Relaxed structures: Fm-3m Al(111) on R-3m Bi2GeTe4(0001)

7 cells of Al(111) on 3 of Bi2GeTe4(0001), with [12-3] along [10-10]; the film is strained by +0.8% and +0.8% in the plane and −0.5% along its normal. The learned potential PET-MAD placed the film on the substrate, for up to three pairs of terminations. DFT then relaxed up to 6 Å on each side of the interface, with the rest of the substrate held and the rest of the film rigid, and the same atoms of each slab alone.

The interface (Al42Bi12Ge6Te24), relaxed in r2SCAN+rVV10:
84
Lattice="0 7.5043 0 -6.4989 -3.7521 0 0 0 53.76" pbc="T T F"
Te -4.33 -2.5 7.256
Te -6.496 1.252 7.256
Te -2.163 1.252 7.256
Bi -4.327 0.001 8.999
Bi -6.493 3.754 8.999
Bi -2.161 3.754 8.999
Te -6.497 -1.249 11.107
Te -2.164 -1.249 11.107
Te -4.331 2.503 11.107
Ge -4.333 -2.501 12.744
Ge -2.166 1.251 12.744
Ge 0 5.003 12.744
Te -4.333 0 14.391
Te 0 0 14.391
Te -2.166 3.752 14.391
Bi -2.166 -1.251 16.484
Bi -4.333 2.501 16.484
Bi 0 2.501 16.484
Te -4.333 -2.501 18.229
Te -2.166 1.251 18.229
Te 0 5.003 18.229
Te -4.333 0 21.351
Te 0 0 21.351
Te -2.166 3.752 21.351
Bi -2.166 -1.251 23.096
Bi -4.333 2.501 23.096
Bi 0 2.501 23.096
Te -4.333 -2.501 25.189
Te -2.166 1.251 25.189
Te 0 5.003 25.189
Ge -4.333 0 26.836
Ge 0 0 26.836
Ge -2.166 3.752 26.836
Te -4.318 2.517 28.478
Te -0.02 2.509 28.478
Te -2.166 6.236 28.477
Bi -4.389 -2.456 30.537
Bi -2.183 1.191 30.538
Bi -6.443 1.28 30.536
Te -2.17 3.758 32.222
Te -0.004 0.006 32.434
Te -4.338 0.007 32.486
Al -2.176 3.756 35.093
Al -3.088 -1.087 35.178
Al -5.916 -0.538 35.184
Al -1.263 1.084 35.174
Al -4.03 1.632 35.18
Al -4.944 4.298 35.178
Al -0.317 5.884 35.172
Al -4.657 -1.619 37.493
Al -2.8 0.52 37.494
Al -5.586 1.063 37.495
Al -0.952 2.67 37.497
Al -3.728 3.21 37.497
Al -1.872 5.341 37.494
Al -0.018 7.492 37.475
Al -6.215 -2.169 39.808
Al -1.573 -0.561 39.808
Al -4.358 -0.025 39.808
Al -2.501 2.119 39.808
Al -5.286 2.655 39.808
Al -0.644 4.263 39.808
Al -3.429 4.799 39.808
Al -3.12 -1.097 42.093
Al -5.905 -0.561 42.093
Al -1.263 1.047 42.093
Al -4.048 1.583 42.093
Al -2.191 3.727 42.093
Al -4.977 4.263 42.093
Al -0.335 5.871 42.093
Al -4.667 -1.636 44.374
Al -2.81 0.508 44.374
Al -5.595 1.044 44.374
Al -0.953 2.652 44.374
Al -3.738 3.188 44.374
Al -1.881 5.332 44.374
Al -0.024 7.476 44.374
Al -6.218 -2.175 46.681
Al -1.576 -0.567 46.681
Al -4.362 -0.031 46.681
Al -2.505 2.114 46.681
Al -5.29 2.65 46.681
Al -0.648 4.258 46.681
Al -3.433 4.794 46.681

The strained slab of Fm-3m Al(111) alone (Al42), relaxed in r2SCAN+rVV10:
42
Lattice="0 7.5043 0 -6.4989 -3.7521 0 0 0 25.6" pbc="T T F"
Al -3.099 -1.054 7.024
Al -5.885 -0.518 7.024
Al -1.242 1.09 7.024
Al -4.028 1.626 7.024
Al -2.171 3.77 7.024
Al -4.956 4.306 7.024
Al -0.314 5.914 7.024
Al -4.65 -1.611 9.347
Al -0.008 -0.003 9.347
Al -2.793 0.533 9.347
Al -5.579 1.069 9.347
Al -0.936 2.677 9.347
Al -3.722 3.213 9.347
Al -1.865 5.358 9.347
Al -6.205 -2.15 11.658
Al -1.563 -0.542 11.658
Al -4.349 -0.006 11.658
Al -2.492 2.138 11.658
Al -5.277 2.674 11.658
Al -0.635 4.282 11.658
Al -3.42 4.818 11.658
Al -3.111 -1.078 13.943
Al -5.896 -0.542 13.943
Al -1.254 1.066 13.943
Al -4.039 1.602 13.943
Al -2.182 3.746 13.943
Al -4.968 4.282 13.943
Al -0.326 5.89 13.943
Al -4.657 -1.617 16.224
Al -0.015 -0.009 16.224
Al -2.8 0.527 16.224
Al -5.586 1.063 16.224
Al -0.944 2.671 16.224
Al -3.729 3.207 16.224
Al -1.872 5.351 16.224
Al -6.209 -2.155 18.53
Al -1.567 -0.547 18.53
Al -4.352 -0.011 18.53
Al -2.496 2.133 18.53
Al -5.281 2.669 18.53
Al -0.639 4.277 18.53
Al -3.424 4.813 18.53
